Relaxed surfaces of Mn3CoSi (P213)

Miller indices refer to the conventional cell with roughly a = 6.0 Å. A slab's termination, or an adsorbate's site, needn't be the most stable one. Unless it was free, the lattice is the bulk crystal's, which may come from another functional.

A (111) slab (12 Co, 36 Mn and 12 Si atoms, net moment 45.6 μB), relaxed in r2SCAN with the first 20 atoms held:
60
Lattice="8.8281 0 0 -4.352 7.7353 0 0 0 24.6207" pbc="T T F"
Mn 4.204 0.916 10.796
Mn 6.077 2.841 10.779
Mn 3.453 3.434 10.765
Si 6.709 0.416 11.312
Si 1.767 1.369 11.303
Si 5.196 5.303 11.399
Co -4.219 7.539 11.748
Mn 2.758 5.62 12
Mn -0.507 2.361 12.055
Mn -1.648 6.851 12.082
Si 0.253 4.962 12.288
Co 1.807 3.271 12.723
Co -1.999 4.34 12.71
Co 0.803 7.155 12.745
Mn 4.258 3.787 13.239
Mn 3.509 1.311 13.276
Mn 6.069 1.881 13.274
Mn 0.885 1.091 13.826
Mn 3.117 7.463 13.831
Mn -3.459 6.153 13.856
Mn 1.586 0.42 7.152
Mn 7.781 0.76 7.215
Mn 4.387 6.017 7.213
Si -2.042 5.694 7.693
Si 1.839 6.545 7.746
Si 0.658 2.741 7.809
Co 0.151 4.995 8.135
Mn -1.782 3.182 8.22
Mn 2.652 4.237 8.313
Mn -0.435 7.573 8.319
Si 4.555 2.426 8.677
Co 6.131 0.817 9.09
Co 2.345 1.806 9.09
Co 5.145 4.601 9.137
Mn 3.527 6.522 9.649
Mn -0.245 1.293 9.655
Mn -2.711 7.123 9.683
Mn 0.905 3.643 10.235
Mn -1.359 4.932 10.195
Mn 0.896 6.304 10.184
Mn -0.179 3.425 14.373
Mn 1.698 5.361 14.43
Mn -0.915 5.99 14.382
Si 2.416 2.947 14.923
Si 6.235 3.89 14.894
Si 5.168 0.111 14.97
Co 4.633 2.324 15.396
Mn 2.718 0.439 15.788
Mn 7.216 1.593 15.752
Mn 3.984 4.965 15.781
Si -4.165 7.494 16.041
Co 0.801 2.042 16.2
Co -2.533 5.821 16.242
Co 2.386 6.844 16.299
Mn -0.847 3.941 16.817
Mn -0.051 6.299 16.804
Mn 1.767 4.438 17.056
Mn 3.086 2.305 17.448
Mn 5.469 3.665 17.415
Mn 5.34 0.873 17.461

A (111) slab (12 Co, 36 Mn and 12 Si atoms, net moment 45.7 μB), relaxed in r2SCAN with the first 20 atoms held:
60
Lattice="8.8281 0 0 -4.352 7.7353 0 0 0 24.6476" pbc="T T F"
Si -2.119 5.633 10.774
Si 1.767 6.586 10.765
Si 0.72 2.785 10.861
Co 0.133 5.021 11.21
Mn -1.718 3.101 11.462
Mn 2.704 4.332 11.544
Mn -0.507 7.578 11.517
Si 4.605 2.444 11.751
Co 6.159 0.753 12.185
Co 2.353 1.821 12.172
Co 5.155 4.636 12.207
Mn -0.218 1.268 12.701
Mn 3.509 6.528 12.738
Mn -2.759 7.098 12.736
Mn 0.893 3.635 13.318
Mn -1.359 4.945 13.293
Mn 0.885 6.307 13.288
Mn 4.204 0.916 13.883
Mn 6.077 2.841 13.866
Mn 3.453 3.434 13.851
Si 5.05 0.285 7.405
Si 2.356 3.01 7.362
Si 6.067 4.057 7.362
Mn 2.567 0.516 7.604
Co 4.52 2.472 7.628
Mn 7.088 1.764 7.667
Mn 3.793 5.084 7.7
Si -4.279 7.643 8.112
Co 0.722 2.087 8.61
Co -2.717 5.985 8.562
Co 2.336 7.063 8.57
Mn -0.917 3.936 9.053
Mn 1.651 4.635 9.115
Mn -0.289 6.516 9.094
Mn 5.376 1.186 9.749
Mn 3.026 2.292 9.707
Mn 5.135 3.828 9.706
Mn 1.616 0.283 10.201
Mn 7.839 0.981 10.177
Mn 4.171 6.163 10.236
Si 6.721 0.414 14.401
Si 1.787 1.376 14.383
Si 5.189 5.306 14.453
Co -4.206 7.55 14.795
Mn -0.516 2.336 15.146
Mn 2.786 5.658 15.151
Mn -1.666 6.841 15.197
Si 0.234 4.971 15.366
Co -2.035 4.335 15.825
Co 0.828 7.172 15.828
Co 1.781 3.29 15.865
Mn 4.233 3.747 16.282
Mn 3.552 1.317 16.438
Mn 6.079 1.907 16.416
Mn 1.075 1.044 16.884
Mn 5.224 6.081 16.899
Mn 3.133 7.646 16.91
Mn -0.409 3.4 17.456
Mn 1.773 5.233 17.473
Mn -0.9 6.133 17.471

A (100) slab (8 Co, 24 Mn and 8 Si atoms, net moment 29.1 μB), relaxed in r2SCAN:
40
Lattice="6.2861 0 0 0 6.3525 0 0 0 26.11" pbc="T T F"
Mn 1.396 3.949 7.153
Si 3.627 2.75 7.331
Mn 6 1.892 7.669
Mn 3.675 0.216 7.919
Co 5.216 4.304 8.076
Mn 0.91 6.037 8.592
Co 1.96 1.989 8.827
Mn 2.89 4.419 9.279
Si 0.468 3.569 9.622
Mn 4.403 2.442 9.7
Mn 5.049 5.633 10.114
Si 2.693 0.394 10.342
Mn 0.247 1.266 10.678
Co 1.149 5.211 11.099
Mn 2.313 2.832 11.262
Mn 5.514 3.48 11.794
Co 4.282 1.166 11.921
Mn 3.412 5.075 12.272
Si 5.821 5.958 12.638
Mn 1.871 0.769 12.781
Mn 1.272 3.946 13.329
Si 3.608 2.782 13.472
Mn 6.017 1.899 13.838
Co 5.147 4.342 14.189
Mn 3.915 0.304 14.316
Mn 0.83 6.008 14.848
Co 1.994 2.034 15.011
Mn 2.896 4.442 15.432
Si 0.45 3.57 15.768
Mn 4.38 2.457 15.996
Mn 5.026 5.618 16.41
Si 2.675 0.393 16.488
Mn 0.253 1.243 16.831
Co 1.183 5.165 17.283
Mn 2.234 2.861 17.518
Co 4.213 1.128 18.034
Mn 5.754 3.392 18.191
Mn 3.429 5.068 18.44
Si 5.803 5.926 18.779
Mn 1.747 0.772 18.957

A (110) slab (12 Co, 36 Mn and 12 Si atoms, net moment 45.6 μB), relaxed in r2SCAN with the first 22 atoms held:
60
Lattice="6.2861 0 0 0 8.8755 0 0 0 27.2089" pbc="T T F"
Mn 3.94 7.612 11.196
Mn 2.346 2.73 11.63
Mn 5.489 3.545 11.576
Mn 0.797 7.539 12.01
Mn 0.251 1.212 12.353
Mn 1.253 4.976 12.371
Si 2.678 0.327 12.706
Co 5.142 5.842 12.734
Co 4.288 1.965 13.308
Si 3.608 4.201 13.257
Mn 2.892 6.779 13.509
Mn 5.033 8.297 13.46
Mn 6.035 3.825 14.133
Mn 1.89 2.307 14.183
Co 1.145 8.639 14.334
Si 0.465 6.403 14.386
Si 5.821 1.402 14.936
Co 1.999 4.762 14.909
Mn 3.394 0.516 15.29
Mn 4.396 5.628 15.272
Mn 3.94 3.065 15.633
Mn 5.489 7.874 16.013
Mn 2.575 7.129 7.118
Mn 5.316 8.208 7.066
Mn 0.703 3.119 7.546
Mn 1.269 0.475 7.945
Mn 0.236 5.876 7.986
Si 2.673 4.85 8.238
Co 5.241 1.479 8.426
Co 4.289 6.546 8.805
Mn 4.976 3.918 8.946
Si 3.584 8.811 8.859
Mn 2.862 2.436 9.015
Mn 1.895 6.857 9.749
Mn 6.026 8.331 9.689
Co 1.123 4.291 9.872
Si 0.474 2.05 9.986
Co 1.997 0.428 10.512
Si 5.805 5.923 10.506
Mn 4.393 1.318 10.83
Mn 3.384 5.062 10.834
Mn 2.329 7.046 16.06
Mn 0.803 2.981 16.458
Mn 0.21 5.52 16.79
Mn 1.256 0.397 16.857
Co 5.127 1.288 17.124
Si 2.666 4.683 17.124
Co 4.265 6.311 17.725
Si 3.597 8.546 17.657
Mn 2.874 2.313 18.036
Mn 5.038 3.694 17.993
Mn 5.972 8.145 18.627
Co 1.126 4.112 18.707
Mn 1.825 6.673 18.662
Si 0.469 1.851 18.779
Co 2.064 0.204 19.228
Si 5.817 5.72 19.362
Mn 4.426 1.213 19.685
Mn 3.381 4.644 19.662
Mn 3.835 7.387 20.115

A (221) slab (20 Co, 60 Mn and 20 Si atoms, net moment 76.7 μB), relaxed in r2SCAN with the first 32 atoms held:
100
Lattice="8.8755 0 0 4.3288 13.3321 0 0 0 24.6283" pbc="T T F"
Mn 1.263 1.267 10.449
Si 2.927 3.273 10.419
Co 4.565 4.991 10.387
Mn 2.022 5.745 10.492
Co 11.239 8.296 10.465
Mn 8.228 11.675 10.663
Mn 4.907 8.949 10.856
Co 8.442 5.605 11.213
Mn 5.33 2.602 11.324
Si 12.877 12.907 11.454
Mn 9.379 9.67 11.825
Mn 3.813 6.794 12.036
Si 4.675 0.269 12.282
Co 3.034 1.889 12.299
Mn 1.337 3.96 12.263
Si 6.801 10.261 12.301
Mn 6.426 12.842 12.282
Mn 7.663 3.332 12.404
Mn 6.146 5.548 12.42
Mn 7.576 7.745 12.353
Mn 10.139 7.195 12.541
Si 11.803 9.201 12.51
Co 4.565 10.919 12.478
Co 6.911 0.892 12.557
Mn 10.898 11.672 12.584
Mn 3.9 4.271 12.755
Mn 0.578 1.545 12.948
Co 8.442 11.533 13.305
Mn 5.33 8.53 13.415
Si 8.549 5.503 13.546
Mn 5.05 2.266 13.916
Mn 12.688 12.722 14.128
Mn 9.545 3.816 6.984
Si 3.989 1.095 7.459
Mn 4.718 11.231 7.584
Mn 6.442 0.884 7.884
Mn 7.987 8.134 7.883
Mn 5.823 5.456 7.974
Si 8.979 1.628 8.126
Co 7.411 3.341 8.25
Mn 10.485 7.231 8.219
Mn 3.111 9.265 8.203
Si 7.233 10.665 8.244
Si 11.094 11.706 8.166
Mn 3 4.74 8.281
Co 8.879 12.389 8.312
Mn 6.379 13.116 8.323
Co 2.313 2.349 8.389
Mn 5.561 8.808 8.401
Mn 8.433 5.66 8.566
Mn 4.999 3.015 8.721
Mn 9.594 9.949 9.105
Co 12.743 12.976 9.127
Si 3.983 6.976 9.289
Mn 9.418 3.713 9.732
Mn 3.794 0.851 9.998
Mn 6.436 6.909 10.133
Mn 5.659 11.375 10.147
Mn 7.52 1.811 10.218
Si 6.817 4.336 10.209
Si 8.991 7.673 10.222
Co 7.348 9.305 10.239
Mn 11.947 10.732 10.35
Mn 10.46 12.976 10.304
Co 3.026 7.82 14.339
Mn 3.175 0.328 14.419
Si 2.46 2.833 14.369
Mn 2.094 5.404 14.389
Si 4.646 6.172 14.387
Mn 10.202 9.906 14.383
Mn 7.659 9.22 14.513
Mn 6.125 11.389 14.481
Si 7.496 1.815 14.578
Co 9.115 3.529 14.55
Co 6.881 6.798 14.634
Mn 10.111 13.095 14.644
Mn 6.596 4.234 14.718
Mn 3.881 10.199 14.818
Mn 9.486 7.473 15.091
Co 4.109 4.108 15.457
Si 8.517 11.399 15.641
Mn 0.926 1.217 15.719
Mn 5.038 8.133 16.039
Mn 8.527 5.454 16.172
Co 7.447 0.407 16.331
Si 11.32 8.762 16.448
Mn 3.354 1.812 16.526
Mn 5.828 2.507 16.534
Mn 3.057 6.293 16.528
Co 6.867 12.731 16.547
Mn 1.817 3.89 16.602
Co 9.082 9.41 16.569
Mn 11.009 11.344 16.583
Si 4.619 12.158 16.551
Si 7.425 7.713 16.717
Mn 5.81 5.538 16.771
Mn 8.234 2.938 16.903
Mn 6.542 10.222 16.862
Mn 9.312 13.318 17.15
Co 4.068 10.074 17.298

A (210) slab (16 Co, 48 Mn and 16 Si atoms, net moment 60.4 μB), relaxed in r2SCAN:
80
Lattice="6.2861 0 0 0 14.1364 0 0 0 25.5959" pbc="T T F"
Mn 1.329 13.434 7.149
Mn 0.726 1.911 7.525
Co 1.136 7.925 7.613
Mn 1.863 10.472 7.773
Si 3.61 12.501 7.837
Co 5.23 0.033 7.86
Mn 2.567 5.87 8.343
Si 5.72 9.295 8.432
Mn 6.012 11.85 8.458
Mn 5.324 6.73 8.559
Mn 3.258 8.421 8.616
Mn 2.826 0.76 8.767
Si 2.713 3.305 8.75
Mn 0.269 4.323 8.841
Mn 5.008 2.111 9.148
Si 0.454 0.057 9.544
Co 1.969 12.467 9.544
Mn 3.915 10.693 9.608
Co 4.315 4.61 9.861
Mn 1.224 7.546 9.97
Co 1.159 2.197 10.121
Mn 4.375 13.338 10.103
Mn 0.89 10.229 10.308
Si 3.622 6.732 10.546
Co 5.169 8.469 10.576
Mn 1.914 4.639 10.82
Si 5.839 3.537 11.235
Mn 6.008 6.071 11.2
Mn 2.274 0.15 11.33
Mn 3.427 2.575 11.252
Mn 2.929 9.087 11.539
Mn 0.239 12.57 11.489
Mn 5.577 0.946 11.558
Si 2.7 11.683 11.598
Mn 5.043 10.573 11.954
Co 2.006 6.725 12.28
Si 0.485 8.457 12.276
Mn 3.953 4.886 12.422
Mn 1.297 2.117 12.707
Co 4.307 13.072 12.678
Mn 4.44 7.396 12.889
Co 1.164 10.576 12.918
Mn 0.81 4.627 13.174
Si 3.628 1.055 13.32
Co 5.149 2.787 13.315
Mn 1.9 13.076 13.642
Mn 2.434 8.567 14.038
Si 5.843 11.966 13.998
Mn 6.072 0.426 14.057
Mn 3.382 11.079 14.107
Mn 0.284 6.937 14.343
Mn 5.417 9.362 14.266
Mn 2.864 3.442 14.396
Si 2.696 5.975 14.361
Mn 5.057 4.873 14.776
Co 2.026 1.043 15.02
Si 0.479 2.781 15.05
Mn 4.033 13.42 15.288
Co 4.302 7.315 15.474
Mn 1.232 10.311 15.493
Mn 4.367 1.966 15.626
Co 1.172 4.902 15.735
Mn 0.772 12.956 15.987
Si 3.597 9.456 16.052
Co 5.112 11.182 16.051
Mn 1.865 7.402 16.448
Mn 3.412 5.189 16.755
Si 5.856 6.207 16.846
Mn 5.97 8.753 16.829
Mn 0.115 1.092 16.98
Mn 2.181 2.782 17.037
Mn 2.869 11.799 17.137
Si 2.577 0.217 17.164
Mn 5.711 3.642 17.253
Co 2.087 9.479 17.736
Si 0.467 11.148 17.759
Mn 5.006 13.177 17.823
Co 4.279 1.587 17.983
Mn 3.869 7.602 18.071
Mn 4.472 10.215 18.447

A (211) slab (20 Co, 60 Mn and 20 Si atoms, net moment 77.9 μB), relaxed in r2SCAN with the first 36 atoms held:
100
Lattice="8.937 0 0 0.0939 10.8757 0 0 0 26.76" pbc="T T F"
Si 8.33 8.661 11.306
Mn 6.339 6.909 11.417
Mn 1.175 10.5 11.391
Mn 7.414 0.237 11.626
Mn 2.986 3.837 11.684
Mn 5.504 4.407 11.846
Mn 1.884 8.017 11.866
Co 3.83 6.335 11.98
Mn 0.28 2.05 12.233
Si 4.516 8.547 12.302
Mn 8.109 4.412 12.503
Si 2.771 1.3 12.64
Si 6.585 2.272 12.882
Mn 1.481 5.69 12.923
Co 6.689 8.981 12.939
Mn 5.104 0.183 12.971
Co 2.849 9.95 13.245
Mn 8.115 6.876 13.347
Co 4.412 2.717 13.512
Mn 0.34 9.221 13.585
Si 3.814 4.99 13.853
Mn 5.597 6.828 13.938
Mn 1.824 3.238 13.964
Mn 7.408 0.165 14.23
Mn 2.992 7.442 14.173
Mn 0.989 0.735 14.393
Mn 6.305 4.345 14.413
Co 8.252 2.664 14.527
Si 8.937 4.875 14.848
Mn 4.796 9.254 14.78
Mn 3.593 0.74 15.049
Si 7.286 8.504 15.187
Si 2.164 9.476 15.429
Mn 5.903 2.018 15.469
Co 2.173 5.309 15.486
Mn 0.683 7.387 15.517
Mn 0.227 8.879 7.23
Si 4.488 5.168 7.311
Mn 8.349 0.625 7.399
Mn 5.14 7.643 7.669
Si 2.799 8.668 7.655
Si 6.714 9.602 7.817
Mn 1.43 2.331 7.878
Co 6.663 5.374 7.899
Mn 7.979 3.24 8.197
Co 2.84 6.488 8.215
Mn 0.424 5.613 8.304
Co 4.502 10.087 8.4
Si 3.79 1.494 8.736
Mn 1.89 10.666 8.733
Mn 5.554 3.379 8.858
Mn 7.487 7.467 9.047
Mn 3.007 4.001 9.051
Mn 6.282 0.864 9.188
Mn 1.086 8.075 9.424
Co 8.369 10.009 9.464
Mn 4.845 5.837 9.71
Si 8.918 1.351 9.794
Mn 3.683 8.088 9.961
Si 7.297 4.966 10.095
Mn 5.989 9.369 10.342
Co 2.173 1.8 10.423
Mn 0.669 3.852 10.377
Si 2.152 5.959 10.353
Co 7.245 2.746 10.708
Mn 3.671 10.56 10.769
Mn 4.783 1.991 11.044
Co 8.908 6.359 10.969
Co 7.268 6.266 15.804
Mn 3.585 3.178 15.927
Co 8.93 9.909 16.056
Mn 4.779 5.506 16.173
Si 8.242 1.293 16.387
Mn 1.037 3.184 16.486
Mn 6.382 10.435 16.584
Mn 7.347 3.796 16.724
Mn 3.017 7.391 16.753
Mn 1.777 0.714 16.912
Mn 5.486 7.943 16.924
Co 3.848 9.935 17.063
Mn 0.322 5.588 17.33
Si 4.445 1.267 17.497
Mn 8.065 7.974 17.619
Si 2.841 4.861 17.74
Mn 1.506 9.199 17.894
Co 6.684 1.665 17.984
Si 6.562 5.81 18.016
Co 2.675 2.587 18.234
Mn 5.069 3.66 18.271
Co 4.409 6.361 18.536
Mn 8.186 10.385 18.608
Mn 0.287 1.814 18.767
Si 3.746 8.575 18.998
Mn 1.8 6.837 19.146
Mn 5.544 10.371 19.053
Mn 2.731 0.267 19.267
Mn 7.608 3.811 19.278
Co 8.371 6.285 19.443
Mn 1.225 4.221 19.537
Mn 6.274 7.886 19.54

A (201) slab (16 Co, 48 Mn and 16 Si atoms, net moment 57.1 μB), relaxed in r2SCAN:
80
Lattice="6.3525 0 0 0 14.0172 0 0 0 25.7023" pbc="T T F"
Mn 0.221 12.656 7.157
Si 3.613 1.552 7.285
Mn 0.817 9.995 7.659
Mn 6.081 1.425 7.863
Si 2.806 11.805 7.89
Co 4.327 13.49 7.944
Mn 5.45 6.114 8.413
Mn 1.915 0.077 8.56
Co 2.049 2.679 8.567
Mn 4.465 3.557 8.559
Mn 2.41 5.231 8.695
Mn 5.101 11.107 8.731
Mn 1.285 7.618 8.825
Co 5.207 8.623 8.975
Mn 2.871 9.778 9.272
Si 5.95 13.481 9.54
Co 1.139 11.786 9.561
Mn 3.797 1.25 9.764
Mn 0.324 4.314 9.899
Si 3.55 7.32 9.906
Mn 3.53 12.733 10.173
Mn 0.738 1.687 10.348
Si 0.435 9.671 10.261
Si 2.759 3.463 10.625
Co 4.315 5.163 10.555
Mn 6.031 7.175 10.811
Co 2.021 8.382 11.325
Mn 4.461 9.317 11.343
Mn 5.58 11.689 11.344
Mn 1.915 5.828 11.374
Mn 5.102 2.784 11.465
Mn 2.401 10.922 11.602
Mn 1.298 13.34 11.552
Co 5.191 0.22 11.653
Mn 2.889 1.444 12.118
Co 1.143 3.437 12.27
Si 5.95 5.135 12.261
Mn 3.918 6.939 12.475
Si 3.579 12.949 12.744
Mn 0.332 9.87 12.805
Mn 3.508 4.382 12.897
Si 0.403 1.303 12.958
Mn 0.742 7.313 13.227
Si 2.774 9.116 13.441
Co 4.32 10.815 13.432
Mn 6.065 12.808 13.584
Co 2.015 0.014 14.05
Mn 5.577 3.33 14.101
Mn 4.474 0.912 14.151
Mn 1.926 11.467 14.238
Mn 5.091 8.424 14.329
Mn 2.404 2.563 14.358
Mn 1.285 4.935 14.359
Co 5.198 5.87 14.377
Mn 2.854 7.077 14.891
Co 1.138 9.088 15.147
Si 5.935 10.789 15.077
Si 3.611 4.581 15.442
Mn 3.914 12.565 15.354
Mn 0.353 1.518 15.529
Si 0.374 6.931 15.797
Mn 3.5 9.938 15.803
Mn 0.621 13.002 15.938
Co 4.315 2.466 16.142
Si 2.774 0.771 16.162
Mn 6.048 4.473 16.43
Co 2.031 5.629 16.727
Mn 4.461 6.633 16.878
Mn 1.925 3.145 16.972
Mn 5.586 9.021 17.007
Mn 5.091 0.158 17.142
Mn 1.289 10.694 17.143
Co 5.225 11.572 17.135
Mn 2.274 8.138 17.29
Co 1.151 0.762 17.758
Si 5.983 2.447 17.812
Mn 2.905 12.826 17.84
Mn 3.993 4.257 18.043
Si 0.437 12.7 18.417
Mn 3.398 1.596 18.545
